Relaxed structures from a DFT study of these cases:
- a 2-atom Co cluster on bare β-Si3N4(0001)
- a single Co adatom on bare β-Si3N4(0001)
- a 3-atom Co cluster on bare β-Si3N4(0001)
- a 4-atom Co cluster on bare β-Si3N4(0001)
- a 5-atom Co cluster on bare β-Si3N4(0001)
- a 6-atom Co cluster on bare β-Si3N4(0001)

They can include metastable forms and reference structures, such as a clean host or a free molecule. Learned potentials proposed many of the starting structures, and made any amorphous part.

A slab (CoH18N60Si45, net moment 1 μB), relaxed in r2SCAN+rVV10 with the first 60 atoms held:
124
Lattice="13.1581 0 0 -6.5791 11.3953 0 0 0 25.8" pbc="T T F"
H 10.907 0.976 2
H 6.859 1.36 2
H 1.971 1.461 2
H 4.328 4.775 2
H 0.28 5.159 2
H 8.55 5.26 2
H -2.251 8.573 2
H 6.859 8.957 2
H 1.971 9.058 2
H 4.547 1.866 2.36
H -0.658 2.726 2.36
H 9.269 3.005 2.36
H -2.032 5.664 2.36
H 5.922 6.525 2.36
H 2.69 6.803 2.36
H 4.547 9.463 2.36
H -0.657 10.323 2.36
H -3.889 10.601 2.36
N 8.772 0 3.197
Si 10.487 0.212 3.197
Si 7.731 1.379 3.197
Si 1.52 2.207 3.197
N -0.204 2.392 3.197
N 4.609 2.426 3.197
N 8.752 2.779 3.197
N 2.193 3.798 3.197
Si 3.908 4.011 3.197
Si 1.152 5.177 3.197
Si 8.099 6.006 3.197
N -1.97 6.225 3.197
N 6.376 6.19 3.197
N 2.173 6.577 3.197
N -4.386 7.597 3.197
Si -2.672 7.809 3.197
Si 7.731 8.975 3.197
Si 1.52 9.804 3.197
N -0.204 9.989 3.197
N 4.609 10.023 3.197
N -4.406 10.375 3.197
N 4.386 0 4.649
N 10.985 1.02 4.649
N 1.97 1.372 4.649
N 6.782 1.406 4.649
Si 5.059 1.591 4.649
Si -1.152 2.42 4.649
Si 9.251 3.586 4.649
N -2.193 3.798 4.649
N 4.406 4.818 4.649
N 0.203 5.205 4.649
N 8.549 5.171 4.649
Si -1.52 5.39 4.649
Si 5.427 6.218 4.649
Si 2.672 7.384 4.649
N 4.386 7.597 4.649
N -2.173 8.617 4.649
N 1.97 8.969 4.649
N 6.782 9.003 4.649
Si 5.059 9.188 4.649
Si -1.152 10.017 4.649
Si -3.908 11.183 4.649
Si 7.764 1.383 6.05
Si 10.509 0.184 6.074
Si 1.489 2.209 6.072
N -0.238 2.344 6.12
N 4.653 2.425 6.112
N 8.74 2.808 6.114
N 2.174 3.798 6.098
Si 3.898 3.989 6.075
Si 1.159 5.207 6.079
Si 8.085 6.017 6.093
N -1.912 6.21 6.123
N 6.358 6.174 6.103
N 2.148 6.63 6.117
N -4.37 7.607 6.106
Si -2.644 7.781 6.08
Si 7.753 8.996 6.071
Si 1.485 9.796 6.075
N -0.238 9.949 6.12
N 4.668 10.019 6.12
N -4.423 10.425 6.117
N 2.207 11.38 6.104
N 6.825 1.241 7.496
N 2.069 1.461 7.544
N 4.262 4.874 7.492
N 8.638 5.256 7.528
N 6.817 8.889 7.546
N 4.388 0.022 7.632
N 10.879 1.042 7.562
Si 5.115 1.588 7.602
Si -1.162 2.406 7.649
Si 9.22 3.635 7.621
N 10.947 3.778 7.642
N 0.241 5.109 7.565
Si 5.388 6.195 7.577
Si 2.675 7.403 7.644
N 4.395 7.602 7.608
N -2.259 8.631 7.56
N 2.028 9.039 7.554
Si 5.096 9.174 7.637
Si -3.911 11.211 7.64
Si -1.502 5.37 7.659
Si -1.176 10.008 7.652
Si 7.92 1.438 8.758
Si 1.376 2.386 8.782
Si 1.415 5.236 8.796
Si -2.744 7.563 8.799
Si -5.186 9.037 8.778
Si 1.338 9.957 8.797
Si 3.884 11.357 8.794
Si 4.024 3.961 8.944
N -0.206 2.374 9.031
N 4.959 2.576 8.98
N 8.477 2.935 9.011
N 6.353 5.923 8.954
Si 8.027 5.943 9.014
N -1.94 6.202 9.048
N 2.185 6.618 9.045
N 4.658 9.985 9.048
N -4.419 10.421 9.03
N -0.238 9.999 9.053
N 8.784 0.019 9.257
N 2.269 3.787 9.262
N 8.744 7.58 9.255
Co 6.317 4.046 9.421

A slab (CoH18N60Si45, net moment 1 μB), relaxed in PBEsol with the first 60 atoms held:
124
Lattice="13.1581 0 0 -6.5791 11.3953 0 0 0 25.8" pbc="T T F"
H 10.907 0.976 2
H 6.859 1.36 2
H 1.971 1.461 2
H 4.328 4.775 2
H 0.28 5.159 2
H 8.55 5.26 2
H -2.251 8.573 2
H 6.859 8.957 2
H 1.971 9.058 2
H 4.547 1.866 2.36
H -0.658 2.726 2.36
H 9.269 3.005 2.36
H -2.032 5.664 2.36
H 5.922 6.525 2.36
H 2.69 6.803 2.36
H 4.547 9.463 2.36
H -0.657 10.323 2.36
H -3.889 10.601 2.36
N 8.772 0 3.197
Si 10.487 0.212 3.197
Si 7.731 1.379 3.197
Si 1.52 2.207 3.197
N -0.204 2.392 3.197
N 4.609 2.426 3.197
N 8.752 2.779 3.197
N 2.193 3.798 3.197
Si 3.908 4.011 3.197
Si 1.152 5.177 3.197
Si 8.099 6.006 3.197
N -1.97 6.225 3.197
N 6.376 6.19 3.197
N 2.173 6.577 3.197
N -4.386 7.597 3.197
Si -2.672 7.809 3.197
Si 7.731 8.975 3.197
Si 1.52 9.804 3.197
N -0.204 9.989 3.197
N 4.609 10.023 3.197
N -4.406 10.375 3.197
N 4.386 0 4.649
N 10.985 1.02 4.649
N 1.97 1.372 4.649
N 6.782 1.406 4.649
Si 5.059 1.591 4.649
Si -1.152 2.42 4.649
Si 9.251 3.586 4.649
N -2.193 3.798 4.649
N 4.406 4.818 4.649
N 0.203 5.205 4.649
N 8.549 5.171 4.649
Si -1.52 5.39 4.649
Si 5.427 6.218 4.649
Si 2.672 7.384 4.649
N 4.386 7.597 4.649
N -2.173 8.617 4.649
N 1.97 8.969 4.649
N 6.782 9.003 4.649
Si 5.059 9.188 4.649
Si -1.152 10.017 4.649
Si -3.908 11.183 4.649
Si 10.514 0.193 6.084
Si 7.766 1.376 6.055
Si 1.493 2.2 6.084
N -0.237 2.339 6.125
N 4.652 2.425 6.117
N 8.743 2.805 6.119
N 2.168 3.794 6.111
Si 3.892 3.99 6.081
Si 1.154 5.207 6.089
Si 8.09 6.022 6.093
N -1.903 6.211 6.135
N 6.361 6.18 6.104
N 2.139 6.636 6.123
N -4.369 7.612 6.122
Si -2.638 7.785 6.092
Si 7.747 8.997 6.081
Si 1.485 9.793 6.084
N -0.242 9.942 6.13
N 4.675 10.027 6.124
N -4.425 10.425 6.124
N 2.213 11.377 6.113
N 6.824 1.219 7.495
N 4.245 4.89 7.491
N 8.652 5.257 7.527
N 10.879 1.063 7.576
N 2.085 1.448 7.557
Si 5.12 1.596 7.61
Si 9.223 3.627 7.625
N 0.249 5.104 7.586
Si 5.369 6.209 7.561
N 4.381 7.615 7.606
N -2.264 8.629 7.582
N 6.803 8.877 7.555
N 2.029 9.048 7.57
Si 5.08 9.188 7.646
N 4.391 0.025 7.653
Si -1.14 2.416 7.663
N 10.951 3.778 7.659
Si -1.497 5.373 7.678
Si 2.661 7.403 7.657
Si -1.17 10.008 7.673
Si -3.906 11.19 7.654
Si 7.88 1.471 8.787
Si 1.417 2.409 8.79
Si 1.456 5.221 8.806
Si -2.768 7.542 8.813
Si -5.191 8.998 8.79
Si 1.336 9.985 8.809
Si 3.865 11.37 8.803
N -0.175 2.406 9.05
N 5.049 2.597 8.994
N 8.428 2.989 9.029
Si 4.116 3.995 8.973
N 6.312 5.927 8.954
Si 7.982 5.9 8.997
N -4.396 10.375 9.049
N -1.949 6.184 9.084
N 2.192 6.628 9.078
N -0.246 10.007 9.091
N 4.637 9.989 9.07
N 8.769 0.055 9.291
N 2.337 3.789 9.293
N 8.715 7.524 9.3
Co 6.385 4.082 9.398

A slab (CoH18N60Si45, net moment 1 μB), relaxed in rev-vdW-DF2 with the first 60 atoms held:
124
Lattice="13.1581 0 0 -6.5791 11.3953 0 0 0 25.8" pbc="T T F"
H 10.907 0.976 2
H 6.859 1.36 2
H 1.971 1.461 2
H 4.328 4.775 2
H 0.28 5.159 2
H 8.55 5.26 2
H -2.251 8.573 2
H 6.859 8.957 2
H 1.971 9.058 2
H 4.547 1.866 2.36
H -0.658 2.726 2.36
H 9.269 3.005 2.36
H -2.032 5.664 2.36
H 5.922 6.525 2.36
H 2.69 6.803 2.36
H 4.547 9.463 2.36
H -0.657 10.323 2.36
H -3.889 10.601 2.36
N 8.772 0 3.197
Si 10.487 0.212 3.197
Si 7.731 1.379 3.197
Si 1.52 2.207 3.197
N -0.204 2.392 3.197
N 4.609 2.426 3.197
N 8.752 2.779 3.197
N 2.193 3.798 3.197
Si 3.908 4.011 3.197
Si 1.152 5.177 3.197
Si 8.099 6.006 3.197
N -1.97 6.225 3.197
N 6.376 6.19 3.197
N 2.173 6.577 3.197
N -4.386 7.597 3.197
Si -2.672 7.809 3.197
Si 7.731 8.975 3.197
Si 1.52 9.804 3.197
N -0.204 9.989 3.197
N 4.609 10.023 3.197
N -4.406 10.375 3.197
N 4.386 0 4.649
N 10.985 1.02 4.649
N 1.97 1.372 4.649
N 6.782 1.406 4.649
Si 5.059 1.591 4.649
Si -1.152 2.42 4.649
Si 9.251 3.586 4.649
N -2.193 3.798 4.649
N 4.406 4.818 4.649
N 0.203 5.205 4.649
N 8.549 5.171 4.649
Si -1.52 5.39 4.649
Si 5.427 6.218 4.649
Si 2.672 7.384 4.649
N 4.386 7.597 4.649
N -2.173 8.617 4.649
N 1.97 8.969 4.649
N 6.782 9.003 4.649
Si 5.059 9.188 4.649
Si -1.152 10.017 4.649
Si -3.908 11.183 4.649
Si 10.512 0.191 6.089
Si 7.762 1.382 6.065
Si 1.492 2.203 6.087
N -0.238 2.337 6.131
N 4.655 2.425 6.124
N 8.743 2.809 6.124
N 2.171 3.795 6.111
Si 3.897 3.992 6.088
Si 1.156 5.207 6.093
Si 8.088 6.015 6.102
N -1.905 6.21 6.138
N 6.358 6.174 6.113
N 2.142 6.636 6.129
N -4.37 7.608 6.12
Si -2.64 7.784 6.096
Si 7.748 8.997 6.086
Si 1.486 9.794 6.09
N -0.243 9.945 6.135
N 4.674 10.023 6.131
N -4.425 10.427 6.131
N 2.209 11.38 6.117
N 6.829 1.236 7.518
N 4.244 4.883 7.509
N 8.644 5.255 7.546
N 10.879 1.049 7.585
N 2.075 1.457 7.568
Si 5.119 1.598 7.625
Si 9.227 3.626 7.637
N 0.249 5.108 7.593
Si 5.374 6.201 7.582
N 4.385 7.611 7.62
N -2.262 8.627 7.591
N 6.811 8.884 7.567
N 2.025 9.046 7.579
N 4.39 0.025 7.657
Si -1.149 2.405 7.671
N 10.955 3.778 7.656
Si -1.497 5.373 7.682
Si 2.662 7.405 7.666
Si 5.088 9.185 7.658
Si -1.172 10.007 7.679
Si -3.91 11.202 7.663
Si 7.892 1.459 8.819
Si 1.398 2.387 8.825
Si 1.423 5.236 8.841
Si -2.747 7.56 8.846
Si -5.202 9.021 8.823
Si 1.339 9.959 8.844
Si 3.883 11.374 8.84
N 5 2.589 9.016
Si 4.069 3.993 8.998
N 6.327 5.928 8.976
Si 7.999 5.917 9.025
N -0.197 2.389 9.069
N 8.491 2.956 9.052
N -1.95 6.182 9.095
N 2.191 6.63 9.094
N -0.248 10.006 9.102
N 4.65 9.983 9.089
N -4.403 10.399 9.068
N 8.777 0.034 9.311
N 2.3 3.791 9.311
N 8.726 7.547 9.31
Co 6.327 4.071 9.458

A slab (Co2H18N60Si45, net moment 4 μB), relaxed in r2SCAN+rVV10 with the first 60 atoms held:
125
Lattice="13.1581 0 0 -6.5791 11.3953 0 0 0 25.8" pbc="T T F"
H 10.907 0.976 2
H 6.859 1.36 2
H 1.971 1.461 2
H 4.328 4.775 2
H 0.28 5.159 2
H 8.55 5.26 2
H -2.251 8.573 2
H 6.859 8.957 2
H 1.971 9.058 2
H 4.547 1.866 2.36
H -0.658 2.726 2.36
H 9.269 3.005 2.36
H -2.032 5.664 2.36
H 5.922 6.525 2.36
H 2.69 6.803 2.36
H 4.547 9.463 2.36
H -0.657 10.323 2.36
H -3.889 10.601 2.36
N 8.772 0 3.197
Si 10.487 0.212 3.197
Si 7.731 1.379 3.197
Si 1.52 2.207 3.197
N -0.204 2.392 3.197
N 4.609 2.426 3.197
N 8.752 2.779 3.197
N 2.193 3.798 3.197
Si 3.908 4.011 3.197
Si 1.152 5.177 3.197
Si 8.099 6.006 3.197
N -1.97 6.225 3.197
N 6.376 6.19 3.197
N 2.173 6.577 3.197
N -4.386 7.597 3.197
Si -2.672 7.809 3.197
Si 7.731 8.975 3.197
Si 1.52 9.804 3.197
N -0.204 9.989 3.197
N 4.609 10.023 3.197
N -4.406 10.375 3.197
N 4.386 0 4.649
N 10.985 1.02 4.649
N 1.97 1.372 4.649
N 6.782 1.406 4.649
Si 5.059 1.591 4.649
Si -1.152 2.42 4.649
Si 9.251 3.586 4.649
N -2.193 3.798 4.649
N 4.406 4.818 4.649
N 0.203 5.205 4.649
N 8.549 5.171 4.649
Si -1.52 5.39 4.649
Si 5.427 6.218 4.649
Si 2.672 7.384 4.649
N 4.386 7.597 4.649
N -2.173 8.617 4.649
N 1.97 8.969 4.649
N 6.782 9.003 4.649
Si 5.059 9.188 4.649
Si -1.152 10.017 4.649
Si -3.908 11.183 4.649
N 8.776 0.023 6.096
Si 10.504 0.183 6.07
Si 7.737 1.405 6.074
Si 1.491 2.203 6.081
N -0.232 2.345 6.112
N 4.654 2.417 6.118
N 8.71 2.829 6.109
N 2.183 3.795 6.125
Si 3.909 3.989 6.076
Si 1.152 5.204 6.117
Si 8.065 6.009 6.069
N -1.968 6.207 6.095
N 6.345 6.153 6.113
N 2.166 6.611 6.108
N 8.762 7.605 6.122
Si -2.672 7.783 6.079
Si 7.746 9.017 6.078
Si 1.505 9.828 6.065
N -0.226 9.953 6.12
N 4.669 10.019 6.114
N -4.408 10.429 6.129
N 10.907 1.012 7.55
N 10.939 3.749 7.541
N 4.285 4.862 7.541
N 8.6 5.239 7.539
Si -1.522 5.302 7.53
N 2.13 9.092 7.47
N 6.812 1.295 7.563
N 2.019 1.456 7.573
Si -1.17 2.383 7.628
Si 9.224 3.602 7.624
N 0.196 5.166 7.556
Si 5.409 6.197 7.634
Si 2.694 7.445 7.568
N 4.405 7.595 7.601
N -2.23 8.585 7.563
N 6.82 8.94 7.553
Si 5.086 9.18 7.64
Si -1.152 9.967 7.636
N -2.163 11.376 7.649
Si 5.075 1.589 7.651
Si -3.898 11.224 7.664
Si 7.979 1.446 8.781
Si 1.333 2.451 8.794
Si 3.794 3.807 8.778
Si 7.914 6.163 8.784
Si -5.205 9.067 8.805
Si 3.882 11.366 8.804
N -2.162 6.068 8.95
Si -2.683 7.64 8.905
Si 1.51 9.814 8.905
N -0.254 2.399 9.034
N 4.602 2.441 9.017
N 8.753 2.823 9.036
N 6.336 6.169 9.038
N 1.974 6.797 8.961
N -0.157 9.695 9.008
Si 1.047 5.382 9.122
N 4.649 9.984 9.056
N -4.37 10.407 9.057
N 2.149 3.899 9.265
N 8.761 7.602 9.277
N 2.207 11.39 9.266
Co 0.542 7.904 9.595
Co -0.873 6.109 10.256

A slab (Co2H18N60Si45, net moment 4 μB), relaxed in r2SCAN+rVV10 with the first 60 atoms held:
125
Lattice="13.1581 0 0 -6.5791 11.3953 0 0 0 25.8" pbc="T T F"
H 10.907 0.976 2
H 6.859 1.36 2
H 1.971 1.461 2
H 4.328 4.775 2
H 0.28 5.159 2
H 8.55 5.26 2
H -2.251 8.573 2
H 6.859 8.957 2
H 1.971 9.058 2
H 4.547 1.866 2.36
H -0.658 2.726 2.36
H 9.269 3.005 2.36
H -2.032 5.664 2.36
H 5.922 6.525 2.36
H 2.69 6.803 2.36
H 4.547 9.463 2.36
H -0.657 10.323 2.36
H -3.889 10.601 2.36
N 8.772 0 3.197
Si 10.487 0.212 3.197
Si 7.731 1.379 3.197
Si 1.52 2.207 3.197
N -0.204 2.392 3.197
N 4.609 2.426 3.197
N 8.752 2.779 3.197
N 2.193 3.798 3.197
Si 3.908 4.011 3.197
Si 1.152 5.177 3.197
Si 8.099 6.006 3.197
N -1.97 6.225 3.197
N 6.376 6.19 3.197
N 2.173 6.577 3.197
N -4.386 7.597 3.197
Si -2.672 7.809 3.197
Si 7.731 8.975 3.197
Si 1.52 9.804 3.197
N -0.204 9.989 3.197
N 4.609 10.023 3.197
N -4.406 10.375 3.197
N 4.386 0 4.649
N 10.985 1.02 4.649
N 1.97 1.372 4.649
N 6.782 1.406 4.649
Si 5.059 1.591 4.649
Si -1.152 2.42 4.649
Si 9.251 3.586 4.649
N -2.193 3.798 4.649
N 4.406 4.818 4.649
N 0.203 5.205 4.649
N 8.549 5.171 4.649
Si -1.52 5.39 4.649
Si 5.427 6.218 4.649
Si 2.672 7.384 4.649
N 4.386 7.597 4.649
N -2.173 8.617 4.649
N 1.97 8.969 4.649
N 6.782 9.003 4.649
Si 5.059 9.188 4.649
Si -1.152 10.017 4.649
Si -3.908 11.183 4.649
Si 10.492 0.184 6.068
Si 7.748 1.392 6.095
Si 1.493 2.198 6.075
N -0.226 2.329 6.11
N 4.647 2.424 6.119
N 8.768 2.787 6.093
N 2.172 3.789 6.101
Si 3.894 3.985 6.062
Si 1.17 5.207 6.07
Si 8.078 5.998 6.108
N -1.916 6.225 6.11
N 6.35 6.166 6.108
N 2.15 6.63 6.115
N -4.378 7.593 6.122
Si -2.653 7.789 6.081
Si 7.748 8.989 6.075
Si 1.474 9.796 6.079
N -0.251 9.959 6.129
N 4.658 10.019 6.113
N -4.423 10.419 6.118
N 2.186 11.38 6.121
N 10.883 1.041 7.537
Si 9.332 3.624 7.524
N -2.135 3.803 7.536
N 4.219 4.898 7.471
N 0.246 5.143 7.545
N 8.599 5.184 7.535
N 6.804 8.867 7.541
N 2.044 1.448 7.568
N 6.836 1.383 7.574
Si 5.106 1.612 7.63
Si -1.16 2.388 7.622
Si -1.481 5.393 7.624
Si 5.363 6.214 7.565
Si 2.663 7.415 7.642
N 4.379 7.617 7.61
N -2.272 8.618 7.574
N 2.004 9.033 7.557
Si 5.088 9.19 7.636
N 4.385 0.035 7.651
Si -1.19 10.004 7.667
Si -3.916 11.191 7.653
Si 1.319 2.377 8.784
Si 1.353 5.279 8.808
Si -2.78 7.524 8.796
Si 7.965 8.959 8.777
Si 1.332 9.971 8.803
Si 3.851 11.373 8.779
N 8.95 2.728 8.947
Si 3.857 3.999 8.896
Si 7.821 1.478 8.992
N -0.259 2.362 9.041
N 4.818 2.629 8.99
N 6.304 5.905 8.952
N -1.937 6.178 9.034
N 4.658 10.015 9.034
N -4.411 10.342 9.015
Si 7.996 5.781 9.089
N 2.198 6.616 9.055
N -0.247 9.998 9.057
N 8.774 0.001 9.268
N 2.162 3.809 9.272
N 8.712 7.485 9.266
Co 6.019 4.11 9.496
Co 8.102 3.678 10.222

A slab (Co2H18N60Si45, net moment 4 μB), relaxed in PBEsol with the first 60 atoms held:
125
Lattice="13.1581 0 0 -6.5791 11.3953 0 0 0 25.8" pbc="T T F"
H 10.907 0.976 2
H 6.859 1.36 2
H 1.971 1.461 2
H 4.328 4.775 2
H 0.28 5.159 2
H 8.55 5.26 2
H -2.251 8.573 2
H 6.859 8.957 2
H 1.971 9.058 2
H 4.547 1.866 2.36
H -0.658 2.726 2.36
H 9.269 3.005 2.36
H -2.032 5.664 2.36
H 5.922 6.525 2.36
H 2.69 6.803 2.36
H 4.547 9.463 2.36
H -0.657 10.323 2.36
H -3.889 10.601 2.36
N 8.772 0 3.197
Si 10.487 0.212 3.197
Si 7.731 1.379 3.197
Si 1.52 2.207 3.197
N -0.204 2.392 3.197
N 4.609 2.426 3.197
N 8.752 2.779 3.197
N 2.193 3.798 3.197
Si 3.908 4.011 3.197
Si 1.152 5.177 3.197
Si 8.099 6.006 3.197
N -1.97 6.225 3.197
N 6.376 6.19 3.197
N 2.173 6.577 3.197
N -4.386 7.597 3.197
Si -2.672 7.809 3.197
Si 7.731 8.975 3.197
Si 1.52 9.804 3.197
N -0.204 9.989 3.197
N 4.609 10.023 3.197
N -4.406 10.375 3.197
N 4.386 0 4.649
N 10.985 1.02 4.649
N 1.97 1.372 4.649
N 6.782 1.406 4.649
Si 5.059 1.591 4.649
Si -1.152 2.42 4.649
Si 9.251 3.586 4.649
N -2.193 3.798 4.649
N 4.406 4.818 4.649
N 0.203 5.205 4.649
N 8.549 5.171 4.649
Si -1.52 5.39 4.649
Si 5.427 6.218 4.649
Si 2.672 7.384 4.649
N 4.386 7.597 4.649
N -2.173 8.617 4.649
N 1.97 8.969 4.649
N 6.782 9.003 4.649
Si 5.059 9.188 4.649
Si -1.152 10.017 4.649
Si -3.908 11.183 4.649
N 8.776 0.025 6.115
Si 10.506 0.184 6.079
Si 7.73 1.405 6.085
Si 1.496 2.196 6.09
N -0.229 2.343 6.116
N 4.658 2.422 6.124
N 8.703 2.831 6.116
N 2.188 3.79 6.134
Si 3.913 3.994 6.084
Si 1.153 5.192 6.11
Si 8.078 6.015 6.076
N 6.349 6.148 6.12
N -1.974 6.21 6.098
N 2.162 6.609 6.113
N 8.76 7.614 6.136
Si -2.67 7.796 6.106
Si 7.739 9.02 6.089
Si 1.508 9.828 6.071
N -0.221 9.959 6.121
N 4.67 10.016 6.124
N -4.411 10.433 6.136
N 10.938 3.741 7.543
N 0.183 5.138 7.534
Si -1.538 5.302 7.531
N 8.64 5.25 7.545
N 2.146 9.091 7.48
N 10.911 1.019 7.558
N 6.801 1.301 7.579
N 2.024 1.454 7.586
Si -1.159 2.388 7.636
Si 9.223 3.599 7.632
N 4.275 4.88 7.551
Si 2.697 7.435 7.571
N 4.406 7.588 7.633
N -2.218 8.59 7.583
N 6.816 8.936 7.574
Si -1.148 9.97 7.635
Si 5.058 1.6 7.664
Si 5.431 6.195 7.65
Si 5.08 9.184 7.659
Si -3.899 11.212 7.679
N -2.163 11.38 7.66
Si 7.979 1.464 8.793
Si 1.329 2.451 8.806
Si 3.761 3.822 8.784
Si 7.944 6.18 8.79
Si -5.171 9.041 8.814
Si 3.887 11.386 8.826
Si 1.555 9.839 8.932
N 4.564 2.445 9.039
N -2.075 6.078 8.979
N 1.922 6.786 8.964
Si -2.587 7.705 9.034
N -0.129 9.7 9.001
N -0.264 2.398 9.064
N 8.755 2.845 9.066
Si 0.963 5.369 9.098
N 6.357 6.157 9.057
N 4.611 9.971 9.086
N -4.363 10.406 9.085
N 8.793 0.023 9.313
N 2.112 3.924 9.296
N -4.358 7.592 9.302
Co 0.547 7.931 9.445
Co -0.833 6.407 10.214

A slab (Co2H18N60Si45, net moment 4 μB), relaxed in rev-vdW-DF2 with the first 60 atoms held:
125
Lattice="13.1581 0 0 -6.5791 11.3953 0 0 0 25.8" pbc="T T F"
H 10.907 0.976 2
H 6.859 1.36 2
H 1.971 1.461 2
H 4.328 4.775 2
H 0.28 5.159 2
H 8.55 5.26 2
H -2.251 8.573 2
H 6.859 8.957 2
H 1.971 9.058 2
H 4.547 1.866 2.36
H -0.658 2.726 2.36
H 9.269 3.005 2.36
H -2.032 5.664 2.36
H 5.922 6.525 2.36
H 2.69 6.803 2.36
H 4.547 9.463 2.36
H -0.657 10.323 2.36
H -3.889 10.601 2.36
N 8.772 0 3.197
Si 10.487 0.212 3.197
Si 7.731 1.379 3.197
Si 1.52 2.207 3.197
N -0.204 2.392 3.197
N 4.609 2.426 3.197
N 8.752 2.779 3.197
N 2.193 3.798 3.197
Si 3.908 4.011 3.197
Si 1.152 5.177 3.197
Si 8.099 6.006 3.197
N -1.97 6.225 3.197
N 6.376 6.19 3.197
N 2.173 6.577 3.197
N -4.386 7.597 3.197
Si -2.672 7.809 3.197
Si 7.731 8.975 3.197
Si 1.52 9.804 3.197
N -0.204 9.989 3.197
N 4.609 10.023 3.197
N -4.406 10.375 3.197
N 4.386 0 4.649
N 10.985 1.02 4.649
N 1.97 1.372 4.649
N 6.782 1.406 4.649
Si 5.059 1.591 4.649
Si -1.152 2.42 4.649
Si 9.251 3.586 4.649
N -2.193 3.798 4.649
N 4.406 4.818 4.649
N 0.203 5.205 4.649
N 8.549 5.171 4.649
Si -1.52 5.39 4.649
Si 5.427 6.218 4.649
Si 2.672 7.384 4.649
N 4.386 7.597 4.649
N -2.173 8.617 4.649
N 1.97 8.969 4.649
N 6.782 9.003 4.649
Si 5.059 9.188 4.649
Si -1.152 10.017 4.649
Si -3.908 11.183 4.649
N 8.774 0.023 6.117
Si 10.505 0.185 6.085
Si 7.731 1.406 6.09
Si 1.496 2.198 6.094
N -0.231 2.343 6.122
N 4.658 2.419 6.131
N 8.707 2.832 6.122
N 2.187 3.793 6.134
Si 3.914 3.992 6.09
Si 1.152 5.196 6.117
Si 8.076 6.014 6.083
N 6.346 6.148 6.126
N -1.97 6.208 6.104
N 2.161 6.613 6.12
N 8.762 7.612 6.129
Si -2.667 7.795 6.112
Si 7.74 9.018 6.095
Si 1.506 9.825 6.078
N -0.224 9.956 6.129
N 4.67 10.015 6.128
N -4.412 10.434 6.141
Si -1.534 5.307 7.545
N 2.136 9.093 7.498
N 10.912 1.015 7.568
N 6.809 1.303 7.591
N 2.018 1.453 7.595
Si -1.162 2.385 7.645
Si 9.222 3.605 7.644
N 10.939 3.745 7.555
N 4.272 4.872 7.564
N 0.189 5.145 7.552
N 8.631 5.253 7.558
Si 2.693 7.437 7.586
N 4.403 7.589 7.639
N -2.22 8.585 7.599
N 6.818 8.942 7.583
Si -1.151 9.967 7.649
Si 5.068 1.597 7.675
Si 5.423 6.19 7.66
Si 5.083 9.185 7.667
Si -3.902 11.214 7.687
N -2.164 11.38 7.667
Si 7.967 1.474 8.83
Si 1.332 2.429 8.84
Si 3.783 3.823 8.82
Si 7.936 6.163 8.824
Si -5.193 9.047 8.848
Si 10.482 0.003 8.859
N -2.075 6.083 8.996
N 1.934 6.78 8.987
N -0.134 9.718 9.024
Si 1.55 9.844 8.954
N -0.267 2.394 9.078
N 4.578 2.437 9.059
N 8.758 2.852 9.084
Si 0.978 5.358 9.122
N 6.344 6.151 9.075
Si -2.599 7.708 9.059
N 4.618 9.974 9.099
N -4.368 10.408 9.098
N 8.798 0.03 9.326
N 2.123 3.908 9.311
N -4.375 7.59 9.32
Co 0.55 7.931 9.507
Co -0.834 6.365 10.265
